Relaxed structures from a DFT study of interstitial H near the interface of nitrided SiO2 on the polar faces of 4H-SiC

They can include metastable forms and reference structures, such as a clean host or a free molecule. Learned potentials proposed many of the starting structures, and made any amorphous part.

A periodic cell (C166H7N26O124Si244, net moment 1 μB), relaxed in HSE06:
567
Lattice="10.6704 11.089 0 -11.524 11.089 0 -0.4669 -0.38 26.8402" pbc="T T T"
C 7.553 11.749 0.582
C -3.533 11.801 0.569
C -4.744 6.518 0.748
C 3.268 7.307 0.727
C -9.494 13.139 0.739
C 1.609 13.156 0.736
C 2.867 18.381 0.704
C -0.222 19.032 0.694
C -0.975 2.914 0.809
C -1.394 14.039 0.828
C -5.207 17.623 0.768
C 1.205 5.056 0.862
N -2.702 8.807 0.932
N 8.371 8.783 0.921
N -5.682 9.571 0.897
N 5.402 9.566 0.908
N 10.545 10.962 0.929
C 0.791 16.152 0.889
N -1.835 5.838 0.994
C 0.258 8.107 1.023
N -8.643 10.247 0.971
N 2.466 10.275 0.991
N -0.552 11.006 0.952
N -6.516 12.469 0.952
N 4.586 12.473 0.957
N -4.431 14.706 0.994
N 6.677 14.697 0.987
N -7.336 15.375 0.999
N 3.773 15.378 0.998
N -2.281 16.917 1.031
Si -6.061 7.856 1.295
Si 5.015 7.863 1.325
Si -3.985 10.017 1.287
Si 7.1 9.995 1.303
Si -1.797 12.244 1.346
Si 9.298 12.205 1.34
Si 1.568 19.637 1.349
Si -1.478 20.371 1.321
Si 0.756 3.329 1.435
Si -2.309 4.147 1.429
Si 2.934 5.516 1.441
Si -0.149 6.308 1.411
Si -3.034 7.086 1.408
Si 2.013 8.6 1.429
Si -1.049 9.346 1.393
Si -6.954 10.759 1.389
Si 4.148 10.772 1.405
Si -9.946 11.406 1.392
Si 1.155 11.431 1.401
Si -4.843 12.998 1.374
Si 6.262 12.992 1.372
Si -7.766 13.677 1.388
Si 3.338 13.685 1.389
Si 0.341 14.428 1.448
Si 5.426 15.87 1.449
Si 2.524 16.609 1.446
Si -3.485 18.166 1.425
Si -2.75 15.232 1.457
Si -5.688 15.872 1.453
Si -0.588 17.34 1.487
C -6.1 7.777 3.209
C 4.987 7.781 3.231
C -3.97 10.042 3.212
C 7.128 10.027 3.219
C -1.847 12.239 3.246
C 9.255 12.22 3.236
C 1.565 19.587 3.244
C -1.399 20.327 3.23
C 0.742 3.336 3.3
C -2.259 4.097 3.299
C 2.875 5.571 3.306
C -0.117 6.304 3.303
C -3.114 7.065 3.285
C 2.022 8.522 3.306
C -0.992 9.28 3.291
C -6.957 10.738 3.271
C 4.151 10.745 3.287
C -9.947 11.468 3.273
C 1.155 11.48 3.284
C -4.816 12.954 3.263
C 6.29 12.952 3.26
C -7.814 13.684 3.278
C 3.289 13.688 3.28
C 0.32 14.429 3.313
C -2.696 15.185 3.321
C -5.672 15.927 3.317
C 5.435 15.924 3.313
C 2.458 16.658 3.312
C -0.548 17.38 3.335
C -3.55 18.148 3.297
Si 0.298 1.609 3.898
Si 2.448 3.835 3.921
Si -0.546 4.581 3.917
Si -3.534 5.337 3.925
Si 4.576 6.069 3.921
Si 1.586 6.799 3.921
Si -1.404 7.55 3.916
Si -4.395 8.305 3.87
Si 6.697 8.299 3.885
Si -7.387 9.008 3.875
Si 3.724 9.022 3.915
Si 0.722 9.755 3.916
Si -2.274 10.51 3.893
Si 8.838 10.486 3.867
Si -5.252 11.237 3.897
Si 5.856 11.239 3.904
Si -8.239 11.962 3.908
Si 2.865 11.969 3.918
Si -0.129 12.704 3.909
Si -3.122 13.454 3.912
Si 7.985 13.452 3.898
Si -6.101 14.186 3.912
Si 5.005 14.186 3.91
Si 2.029 14.925 3.929
Si -0.978 15.655 3.938
Si -3.972 16.424 3.939
Si 4.16 17.158 3.916
Si 1.164 17.879 3.922
Si -1.838 18.629 3.921
Si 0.294 20.827 3.89
C 0.299 1.612 5.786
C 2.445 3.84 5.803
C -0.548 4.578 5.801
C -3.538 5.331 5.805
C 4.577 6.069 5.805
C 1.586 6.798 5.81
C -1.409 7.544 5.802
C -4.402 8.29 5.778
C 6.694 8.286 5.788
C -7.387 9.008 5.781
C 3.72 9.015 5.808
C 0.728 9.747 5.803
C -2.271 10.495 5.787
C 8.836 10.483 5.768
C -5.253 11.234 5.795
C 5.853 11.235 5.799
C -8.236 11.967 5.798
C 2.865 11.97 5.807
C -0.129 12.704 5.796
C -3.117 13.449 5.801
C 7.988 13.448 5.79
C -6.095 14.189 5.798
C 5.008 14.189 5.797
C 2.021 14.929 5.809
C -0.977 15.663 5.815
C -3.97 16.42 5.816
C 4.154 17.158 5.801
C 1.16 17.884 5.809
C -1.839 18.63 5.804
C 0.299 20.828 5.784
Si 0.733 3.342 6.408
Si -2.261 4.092 6.405
Si 2.873 5.569 6.42
Si -0.129 6.311 6.413
Si -3.118 7.056 6.42
Si -6.102 7.789 6.421
Si 4.997 7.788 6.434
Si 2.01 8.52 6.435
Si -0.983 9.266 6.421
Si -3.975 10.006 6.419
Si 7.13 10.003 6.417
Si -6.959 10.733 6.419
Si 4.146 10.739 6.431
Si -9.945 11.463 6.403
Si 1.155 11.469 6.413
Si -1.838 12.21 6.41
Si 9.263 12.204 6.398
Si -4.821 12.955 6.426
Si 6.284 12.957 6.423
Si -7.799 13.695 6.415
Si 3.303 13.697 6.419
Si 0.309 14.431 6.418
Si -2.694 15.18 6.416
Si -5.675 15.918 6.429
Si 5.428 15.919 6.423
Si 2.451 16.658 6.42
Si -0.556 17.398 6.417
Si -3.546 18.143 6.429
Si 1.581 19.606 6.428
Si -1.407 20.35 6.42
C -1.409 1.109 8.275
C 0.735 3.342 8.289
C -2.27 4.095 8.277
C -5.249 4.827 8.311
C 2.878 5.567 8.297
C -0.134 6.314 8.288
C -3.118 7.051 8.312
C -6.106 7.783 8.312
C 4.994 7.78 8.32
C -9.092 8.516 8.324
C 2.006 8.516 8.329
C -0.98 9.267 8.312
C -3.975 10 8.309
C 7.127 9.999 8.308
C -6.961 10.731 8.314
C 4.142 10.735 8.322
C -9.942 11.458 8.281
C 1.158 11.462 8.288
C -1.836 12.201 8.284
C -4.82 12.957 8.313
C 6.281 12.958 8.31
C -7.792 13.697 8.292
C 3.308 13.7 8.295
C 0.309 14.433 8.297
C -2.698 15.184 8.286
C -5.677 15.915 8.315
C 2.452 16.657 8.297
C -0.561 17.403 8.292
C -3.543 18.138 8.319
C -1.406 20.353 8.311
Si -1.006 2.843 8.862
Si -3.965 3.599 8.934
Si 1.163 5.101 8.886
Si -1.83 5.81 8.928
Si -4.826 6.552 8.942
Si -2.687 8.778 8.939
Si 8.412 8.776 8.943
Si -5.68 9.499 8.948
Si -11.642 10.988 8.935
Si -0.544 10.991 8.937
Si -3.54 11.723 8.938
Si 7.56 11.723 8.935
Si -6.529 12.459 8.94
Si 4.572 12.463 8.942
Si -9.49 13.172 8.884
Si 1.609 13.175 8.889
Si -1.432 13.934 8.87
Si -4.394 14.686 8.939
Si -7.38 15.42 8.949
Si 3.718 15.423 8.948
Si 0.737 16.191 8.89
Si -2.256 16.898 8.937
Si -5.251 17.638 8.95
Si -7.809 7.284 8.957
Si 3.288 7.283 8.959
Si 0.291 8.027 8.95
Si 5.421 9.499 8.951
Si -8.67 10.24 8.955
Si 2.43 10.242 8.957
Si -0.135 19.115 8.954
C -1.013 2.839 10.709
C 1.166 5.112 10.744
C -9.479 13.159 10.744
C 1.619 13.162 10.747
C -1.44 13.929 10.716
C 0.738 16.202 10.749
C -3.959 3.603 10.827
C -1.827 5.805 10.827
C -4.824 6.549 10.836
C -2.684 8.784 10.828
C -5.686 9.487 10.846
C 5.414 9.487 10.848
C -11.634 10.996 10.839
C -0.536 10.999 10.838
C -3.537 11.727 10.832
C 7.561 11.726 10.83
C -6.533 12.458 10.833
C 4.566 12.462 10.833
C -4.386 14.69 10.832
C -2.252 16.893 10.837
C -5.249 17.635 10.842
C -3.11 19.872 10.834
C -7.819 7.275 10.862
C 3.28 7.273 10.861
C 0.278 8.022 10.854
C -8.677 10.233 10.864
C 2.423 10.236 10.863
C -7.377 15.42 10.855
C 3.719 15.423 10.855
C -0.149 19.11 10.861
Si 0.731 3.338 11.136
Si 0.305 14.429 11.14
Si -1.389 1.149 11.433
Si -2.232 4.068 11.431
Si -3.108 7.052 11.426
Si -3.98 10.003 11.449
Si -1.816 12.238 11.435
Si -4.826 12.965 11.44
Si 6.273 12.967 11.437
Si -2.659 15.156 11.439
Si -3.534 18.14 11.436
Si -5.233 4.826 11.474
Si 2.845 5.543 11.483
Si -0.122 6.28 11.477
Si -6.114 7.755 11.491
Si 4.986 7.753 11.492
Si -9.114 8.499 11.485
Si 1.984 8.501 11.476
Si -0.98 9.287 11.465
Si 7.119 10.004 11.452
Si -6.96 10.729 11.459
Si 4.14 10.732 11.457
Si -9.936 11.488 11.5
Si 1.163 11.49 11.498
Si -7.821 13.692 11.459
Si 3.277 13.695 11.458
Si -5.66 15.913 11.48
Si 2.415 16.634 11.487
Si -0.548 17.369 11.489
Si -1.408 20.374 11.474
C 0.732 3.332 12.858
C 0.305 14.422 12.863
C -1.372 1.176 13.331
C -2.195 4.053 13.348
C -3.1 7.063 13.286
C -3.991 10.012 13.333
C 7.108 10.013 13.337
C -6.964 10.714 13.347
C 4.137 10.718 13.344
C -1.798 12.263 13.332
C -4.842 12.975 13.308
C 6.257 12.977 13.305
C -3.527 18.15 13.298
C -5.195 4.834 13.387
C 2.824 5.504 13.416
C -0.129 6.256 13.424
C -6.132 7.723 13.412
C 4.967 7.722 13.412
C -9.133 8.488 13.37
C 1.968 8.493 13.355
C -0.986 9.319 13.369
C -7.839 13.704 13.366
C 3.258 13.705 13.364
C -2.622 15.139 13.356
C -5.62 15.921 13.394
C 2.392 16.594 13.421
C -0.556 17.344 13.441
C -1.415 20.405 13.382
C -9.936 11.51 13.487
C 1.163 11.512 13.482
Si 0.356 1.845 13.884
Si -2.692 2.362 13.921
Si 2.208 3.74 13.874
Si -0.374 4.388 13.885
Si -3.435 5.336 13.907
Si -1.418 7.59 13.932
Si -7.417 8.985 13.926
Si 3.684 8.988 13.913
Si -2.297 10.556 13.934
Si 8.8 10.559 13.941
Si -5.272 11.251 13.937
Si 5.828 11.255 13.938
Si -0.07 12.933 13.885
Si -3.12 13.446 13.926
Si 1.782 14.828 13.877
Si -0.801 15.473 13.893
Si -3.86 16.422 13.919
Si -6.552 5.961 14.046
Si -4.399 8.266 13.959
Si 6.698 8.267 13.964
Si -8.193 11.98 13.998
Si 2.906 11.981 13.996
Si -6.106 14.216 13.987
Si 4.991 14.217 13.98
Si -1.848 18.675 13.951
Si 4.548 5.96 14.054
Si 1.567 6.742 14.051
Si -10.383 9.747 14.063
Si 0.716 9.75 14.051
Si 1.138 17.826 14.081
C 0.734 3.306 15.171
C 0.308 14.39 15.175
H -4.38 8.26 15.439
H 6.712 8.263 15.444
O -3.142 5.466 15.516
O -7.617 8.945 15.548
O 3.486 8.954 15.534
O -3.56 16.544 15.53
O -2.713 2.193 15.56
N -1.586 7.792 15.64
O -2.55 10.733 15.568
O 8.547 10.745 15.574
O -7.889 12.058 15.621
O 3.209 12.056 15.62
O -3.141 13.27 15.565
O 4.539 5.66 15.694
N -5.229 11.496 15.679
N 5.872 11.503 15.681
N -6.155 14.186 15.748
N 4.936 14.186 15.739
O 4.095 16.749 15.682
N -2.018 18.866 15.664
N 1.635 6.812 15.819
N 0.736 9.438 15.795
N 0.302 20.521 15.808
N 1.208 17.894 15.862
Si -3.608 11.831 16.183
Si 7.491 11.847 16.187
H 0.719 3.278 16.259
Si -8.973 8.45 16.287
Si 2.129 8.45 16.259
Si -6.472 12.548 16.284
Si 4.624 12.552 16.282
H 0.292 14.361 16.263
Si -2.105 6.339 16.395
Si -2.525 17.407 16.421
O -0.739 5.452 16.646
Si -0.613 8.78 16.675
Si -6.512 15.572 16.733
Si 4.574 15.573 16.715
O -1.153 16.535 16.685
Si -1.047 19.864 16.69
Si 0.612 6.262 17.111
Si 0.187 17.351 17.174
O -4.963 5.17 17.648
O -2.87 6.808 17.707
O 0.029 7.673 17.688
O -5.39 16.251 17.697
O -3.284 17.843 17.749
O -0.396 18.775 17.717
O 2.58 8.443 17.785
O -8.528 8.476 17.817
O -1.302 9.695 17.814
O -3.618 11.912 17.763
O 7.484 11.952 17.767
O 3.511 15.012 17.847
O -1.757 20.775 17.823
O -6.623 12.587 17.901
O 4.478 12.598 17.898
O -7.585 15.003 17.853
O 1.198 5.635 18.502
Si -4.179 6.294 18.487
Si -4.634 17.418 18.511
O 0.726 16.744 18.602
O 5.974 7.656 18.666
O 0.325 0.615 18.813
O -5.09 7.599 18.77
O -0.139 11.743 18.832
Si -7.513 13.655 18.764
Si 3.584 13.665 18.759
O -8.994 13.063 18.998
O 2.101 13.068 18.974
Si -1.07 10.463 19.209
Si -1.492 21.546 19.212
Si 2.469 8.848 19.325
O -5.047 10.28 19.334
O 6.06 10.314 19.32
Si -3.894 11.424 19.266
Si 7.214 11.46 19.271
Si -8.616 8.845 19.37
O 2.071 10.412 19.378
O -8.98 10.417 19.465
Si -9.787 11.814 19.602
Si 1.301 11.823 19.573
Si 5.543 8.814 19.712
O -3.546 5.599 19.784
Si -5.539 8.783 19.776
O -2.511 10.806 19.777
O 8.603 10.851 19.78
Si 0.768 6.312 19.942
O 3.952 8.766 19.943
O -4.074 16.874 19.919
O 1.438 7.808 20.035
O -7.132 8.715 19.979
Si 0.258 17.454 20.026
O -0.852 6.092 20.141
O -4.093 12.778 20.123
O 7.007 12.797 20.15
O -1.378 17.289 20.13
O 1.012 18.91 20.085
O -6.878 13.844 20.23
O 4.215 13.857 20.227
O -0.366 9.806 20.552
O -0.796 20.884 20.557
Si -2.237 5.436 20.715
Si -2.713 16.573 20.742
O -2.574 14.944 20.825
O -2.117 3.826 20.976
O 6.201 8.393 21.117
O 1.456 5.558 21.206
O -4.887 8.426 21.202
O 0.992 11.948 21.171
O -10.154 11.957 21.188
Si -3.573 13.759 21.312
Si -3.163 2.648 21.382
O 0.766 16.739 21.394
Si -6.338 13.641 21.734
Si -10.898 10.652 21.837
Si 0.207 10.669 21.821
Si 4.713 13.67 21.751
O -4.938 14.438 21.874
O 6.136 14.427 21.919
O -2.663 6.223 22.044
O 7.603 10.321 22.147
O -6.012 12.104 22.149
O -3.465 10.372 22.184
O 5.02 12.131 22.176
O -2.97 17.149 22.222
O -2.479 1.734 22.535
Si 6.579 9.13 22.483
O -2.856 12.893 22.479
Si -4.476 9.179 22.552
O -0.59 -0.036 22.798
Si 1.304 5.59 22.804
O -9.82 9.906 22.791
O 1.249 9.898 22.791
O -0.989 11.123 22.779
O -7.438 14.106 22.802
O 3.574 14.183 22.758
Si 8.52 11.312 23.019
Si -2.543 11.396 23.011
Si 0.871 16.845 22.998
O -0.256 5.579 23.211
O 5.285 9.754 23.212
O -5.75 9.795 23.316
O 1.948 4.273 23.431
Si -3.414 6.569 23.403
O 7.27 8.068 23.437
O 2.034 6.849 23.52
O -3.77 8.126 23.512
Si -6.213 11.313 23.549
Si 4.839 11.265 23.529
O 1.418 15.432 23.524
Si -3.808 17.623 23.497
O 1.92 17.979 23.459
O -4.739 5.671 23.634
O -5.12 16.698 23.711
O -7.782 11.302 23.841
O -0.512 17.186 23.753
O 3.279 11.277 23.853
Si 3.24 3.562 24.043
Si 2.764 14.725 24.035
Si -9.025 10.332 24.143
Si 2.016 10.341 24.15
O 4.453 7.179 24.497
O -2.403 6.337 24.613
O 8.146 10.957 24.573
O -2.903 11.105 24.578
Si -0.969 5.665 24.663
O -6.505 7.283 24.69
Si 2.893 7.469 24.729
O 4.212 4.578 24.838
Si -5.802 5.832 24.829
Si 5.257 5.805 24.819
Si -8.094 7.496 24.793
O 5.68 11.827 24.811
O -5.377 11.964 24.796
O 3.769 15.742 24.791
O -2.88 17.6 24.799
O -8.481 9.036 24.904
O 2.551 9.016 24.881
O 1.087 11.206 25.141
O -8.908 13.576 25.073
O 2.219 13.604 25.066
Si -1.392 17.129 25.109
O -0.078 1.954 25.248
O -9.954 11.15 25.165
O -0.475 13.24 25.241
O -1.178 4.206 25.276
O -2.86 2.202 25.373
O -3.24 13.453 25.369
Si 7.14 11.809 25.536
Si -3.915 11.956 25.53
O -1.532 15.552 25.493
O -0.112 6.626 25.619
Si -10.093 12.663 25.71
Si 1.003 12.729 25.698
Si -1.391 2.722 25.814
H 0.835 6.535 25.805
Si -1.781 13.996 25.85
O 2.486 6.739 26.149
O 2.112 17.8 26.142
O -0.731 18.227 26.141
O -4.971 5.859 26.208
O -5.485 17.07 26.209
H 0.763 4.627 26.614
H 0.364 15.776 26.64
